Relaxed structures: Fm-3m Au(111) on Fm-3m Rb2TeCl6(111)

19 cells of Au(111) on 3 of Rb2TeCl6(111), with [5-3-2] along [1-21]; the film is strained by −2.0% and −2.0% in the plane and +2.7% along its normal. The learned potential PET-MAD placed the film on the substrate, for up to three pairs of terminations. DFT then relaxed up to 6 Å on each side of the interface, with the rest of the substrate held and the rest of the film rigid, and the same atoms of each slab alone.

The interface (Au95Cl72Rb24Te12), relaxed in r2SCAN+rVV10:
203
Lattice="0 12.4236 0 -10.7592 -6.2118 0 0 0 48" pbc="T T F"
Cl -8.93 -5.148 7.216
Cl -7.168 -2.104 7.206
Cl -8.995 1.055 7.222
Cl -5.343 1.064 7.216
Cl -1.823 1.055 7.222
Cl -10.754 4.108 7.206
Cl -3.582 4.108 7.206
Cl -5.409 7.267 7.222
Cl -1.757 7.276 7.216
Rb -10.755 -2.07 7.487
Rb -7.168 4.142 7.487
Rb -3.582 10.353 7.487
Te -7.166 0.001 8.625
Te -10.752 6.212 8.625
Te -3.579 6.212 8.625
Cl -10.755 -4.157 10.157
Rb -7.172 -4.141 10.201
Cl -8.948 -1.028 10.155
Cl -5.387 -1.028 10.158
Cl -7.169 2.054 10.157
Rb -3.586 2.071 10.201
Cl -8.973 5.184 10.158
Cl -5.361 5.183 10.155
Cl -1.8 5.184 10.158
Cl -3.583 8.266 10.157
Rb 0 8.282 10.201
Cl -1.775 11.395 10.155
Cl -8.969 -3.104 13.098
Cl -5.376 -3.104 13.098
Rb -7.173 0 13.101
Cl -3.586 -0.004 13.098
Rb 0 0 13.101
Cl -8.963 3.108 13.098
Cl -5.383 3.108 13.098
Cl -1.79 3.108 13.098
Cl -7.173 6.208 13.098
Rb -3.586 6.212 13.101
Cl 0 6.208 13.098
Cl -1.796 9.319 13.098
Te -7.173 -4.141 14.565
Te -3.586 2.071 14.565
Te 0 8.282 14.565
Cl -8.969 -5.178 16.031
Cl -7.173 -2.067 16.031
Rb -3.586 -2.071 16.029
Cl -8.963 1.033 16.031
Cl -5.383 1.033 16.031
Cl -1.79 1.033 16.031
Rb -7.173 4.141 16.029
Cl -3.586 4.145 16.031
Rb 0 4.141 16.029
Cl -5.376 7.245 16.031
Cl -1.796 7.245 16.031
Cl 0 10.357 16.031
Rb -7.173 -4.141 18.957
Cl -8.963 -1.034 18.954
Cl -5.383 -1.034 18.954
Cl -1.79 -1.034 18.954
Cl -7.173 2.067 18.954
Rb -3.586 2.071 18.957
Cl 0 2.067 18.954
Cl -8.969 5.178 18.954
Cl -5.376 5.178 18.954
Cl -1.796 5.178 18.954
Cl -3.586 8.279 18.954
Rb 0 8.282 18.957
Te -3.586 -2.071 20.421
Te -7.173 4.141 20.421
Te 0 4.141 20.421
Cl -8.963 -3.108 21.888
Cl -5.383 -3.108 21.888
Rb -7.173 0 21.885
Cl -3.586 0.004 21.888
Rb 0 0 21.885
Cl -8.969 3.104 21.888
Cl -5.376 3.104 21.888
Cl -1.796 3.104 21.888
Cl -7.173 6.215 21.888
Rb -3.586 6.212 21.885
Cl 0 6.215 21.888
Cl -1.79 9.316 21.888
Cl -8.981 -5.178 24.821
Cl -7.173 -2.06 24.824
Rb -3.589 -2.07 24.809
Cl -8.958 1.021 24.808
Cl -5.395 1.03 24.82
Cl -1.788 1.026 24.816
Rb -7.173 4.141 24.809
Rb -0.002 4.141 24.809
Cl -10.754 4.158 24.804
Cl -3.583 4.154 24.823
Cl -5.375 7.236 24.828
Cl -1.813 7.246 24.81
Te -7.177 0 26.331
Te -0.004 -0.001 26.328
Te -3.585 6.211 26.335
Rb -7.18 -4.143 27.55
Rb -10.756 2.077 27.507
Rb -3.592 2.064 27.546
Cl -7.189 2.114 27.749
Cl -1.829 11.351 27.744
Cl -9.005 -1.049 27.757
Cl -5.352 -1.05 27.758
Cl -0.011 2.107 27.751
Cl -8.937 5.157 27.752
Cl -5.402 5.151 27.761
Cl -1.747 5.169 27.755
Cl -3.583 8.316 27.765
Au -10.362 -2.896 30.898
Au -7.532 -2.573 30.907
Au -4.703 -2.244 30.895
Au -9.231 -0.275 30.888
Au -6.401 0.047 30.91
Au -3.568 0.378 30.904
Au -0.736 0.702 30.906
Au -8.102 2.338 30.889
Au -5.263 2.66 30.905
Au -2.438 2.986 30.908
Au -9.803 4.623 30.888
Au -6.968 4.951 30.901
Au -4.137 5.276 30.905
Au -1.302 5.603 30.883
Au -8.662 7.242 30.902
Au -5.839 7.568 30.909
Au -3.001 7.889 30.892
Au -0.172 8.221 30.935
Au -1.872 10.508 30.888
Au -8.868 -3.526 33.376
Au -6.032 -3.197 33.378
Au -10.567 -1.237 33.358
Au -7.736 -0.912 33.362
Au -4.902 -0.585 33.37
Au -2.071 -0.258 33.368
Au -9.429 1.375 33.375
Au -6.601 1.705 33.366
Au -3.77 2.032 33.384
Au -0.937 2.36 33.372
Au -8.3 3.991 33.362
Au -5.47 4.32 33.37
Au -2.637 4.648 33.365
Au -9.997 6.28 33.361
Au -7.168 6.606 33.378
Au -4.336 6.936 33.363
Au -1.509 7.26 33.37
Au -3.202 9.552 33.359
Au -0.373 9.882 33.372
Au -10.157 -4.441 35.783
Au -7.326 -4.114 35.783
Au -9.025 -1.825 35.783
Au -6.194 -1.498 35.783
Au -3.362 -1.171 35.783
Au -10.724 0.463 35.783
Au -7.892 0.79 35.783
Au -5.061 1.117 35.783
Au -2.23 1.444 35.783
Au -9.591 3.079 35.783
Au -6.76 3.406 35.783
Au -3.928 3.733 35.783
Au -1.097 4.059 35.783
Au -8.459 5.694 35.783
Au -5.627 6.021 35.783
Au -2.796 6.348 35.783
Au -4.495 8.637 35.783
Au -1.663 8.964 35.783
Au -0.531 11.579 35.783
Au -10.346 -2.812 38.226
Au -7.514 -2.485 38.226
Au -4.683 -2.158 38.226
Au -9.213 -0.197 38.226
Au -6.382 0.13 38.226
Au -3.55 0.457 38.226
Au -0.719 0.784 38.226
Au -8.081 2.419 38.226
Au -5.249 2.746 38.226
Au -2.418 3.073 38.226
Au -9.78 4.707 38.226
Au -6.948 5.034 38.226
Au -4.117 5.361 38.226
Au -1.285 5.688 38.226
Au -8.647 7.323 38.226
Au -5.816 7.65 38.226
Au -2.984 7.977 38.226
Au -0.153 8.304 38.226
Au -1.852 10.592 38.226
Au -8.834 -3.466 40.731
Au -6.003 -3.139 40.731
Au -10.533 -1.177 40.731
Au -7.702 -0.85 40.731
Au -4.87 -0.523 40.731
Au -2.039 -0.196 40.731
Au -9.4 1.439 40.731
Au -6.569 1.765 40.731
Au -3.738 2.092 40.731
Au -0.906 2.419 40.731
Au -8.268 4.054 40.731
Au -5.436 4.381 40.731
Au -2.605 4.708 40.731
Au -9.967 6.343 40.731
Au -7.135 6.67 40.731
Au -4.304 6.997 40.731
Au -1.473 7.324 40.731
Au -3.171 9.612 40.731
Au -0.34 9.939 40.731

The strained slab of Fm-3m Au(111) alone (Au95), relaxed in r2SCAN+rVV10:
95
Lattice="0 12.4236 0 -10.7592 -6.2118 0 0 0 23.04" pbc="T T F"
Au -10.376 -2.907 6.622
Au -7.544 -2.58 6.622
Au -4.713 -2.253 6.622
Au -9.243 -0.291 6.622
Au -6.412 0.036 6.622
Au -3.58 0.363 6.622
Au -0.749 0.69 6.622
Au -8.111 2.324 6.622
Au -5.279 2.651 6.622
Au -2.448 2.978 6.622
Au -9.809 4.613 6.622
Au -6.978 4.94 6.622
Au -4.147 5.267 6.622
Au -1.315 5.594 6.622
Au -8.677 7.228 6.622
Au -5.846 7.555 6.622
Au -3.014 7.882 6.622
Au -0.183 8.209 6.622
Au -1.882 10.498 6.622
Au -8.877 -3.561 9.1
Au -6.045 -3.235 9.1
Au -10.575 -1.273 9.1
Au -7.744 -0.946 9.1
Au -4.913 -0.619 9.1
Au -2.081 -0.292 9.1
Au -9.443 1.343 9.1
Au -6.611 1.67 9.1
Au -3.78 1.996 9.1
Au -0.949 2.323 9.1
Au -8.31 3.958 9.1
Au -5.479 4.285 9.1
Au -2.647 4.612 9.1
Au -10.009 6.247 9.1
Au -7.178 6.574 9.1
Au -4.346 6.901 9.1
Au -1.515 7.227 9.1
Au -3.214 9.516 9.1
Au -0.382 9.843 9.1
Au -10.186 -4.525 11.52
Au -7.355 -4.198 11.52
Au -9.053 -1.909 11.52
Au -6.222 -1.582 11.52
Au -3.391 -1.255 11.52
Au -10.752 0.379 11.52
Au -7.921 0.706 11.52
Au -5.09 1.033 11.52
Au -2.258 1.36 11.52
Au -9.62 2.995 11.52
Au -6.788 3.322 11.52
Au -3.957 3.649 11.52
Au -1.126 3.976 11.52
Au -8.487 5.61 11.52
Au -5.656 5.937 11.52
Au -2.824 6.264 11.52
Au -4.523 8.553 11.52
Au -1.692 8.88 11.52
Au -0.559 11.495 11.52
Au -10.374 -2.896 13.963
Au -7.543 -2.569 13.963
Au -4.712 -2.242 13.963
Au -9.242 -0.281 13.963
Au -6.41 0.046 13.963
Au -3.579 0.373 13.963
Au -0.748 0.7 13.963
Au -8.109 2.335 13.963
Au -5.278 2.662 13.963
Au -2.446 2.989 13.963
Au -9.808 4.624 13.963
Au -6.977 4.95 13.963
Au -4.145 5.277 13.963
Au -1.314 5.604 13.963
Au -8.675 7.239 13.963
Au -5.844 7.566 13.963
Au -3.013 7.893 13.963
Au -0.181 8.22 13.963
Au -1.88 10.508 13.963
Au -8.863 -3.549 16.468
Au -6.031 -3.222 16.468
Au -10.562 -1.261 16.468
Au -7.73 -0.934 16.468
Au -4.899 -0.607 16.468
Au -2.067 -0.28 16.468
Au -9.429 1.355 16.468
Au -6.598 1.682 16.468
Au -3.766 2.009 16.468
Au -0.935 2.336 16.468
Au -8.296 3.97 16.468
Au -5.465 4.297 16.468
Au -2.634 4.624 16.468
Au -9.995 6.259 16.468
Au -7.164 6.586 16.468
Au -4.332 6.913 16.468
Au -1.501 7.24 16.468
Au -3.2 9.528 16.468
Au -0.369 9.855 16.468
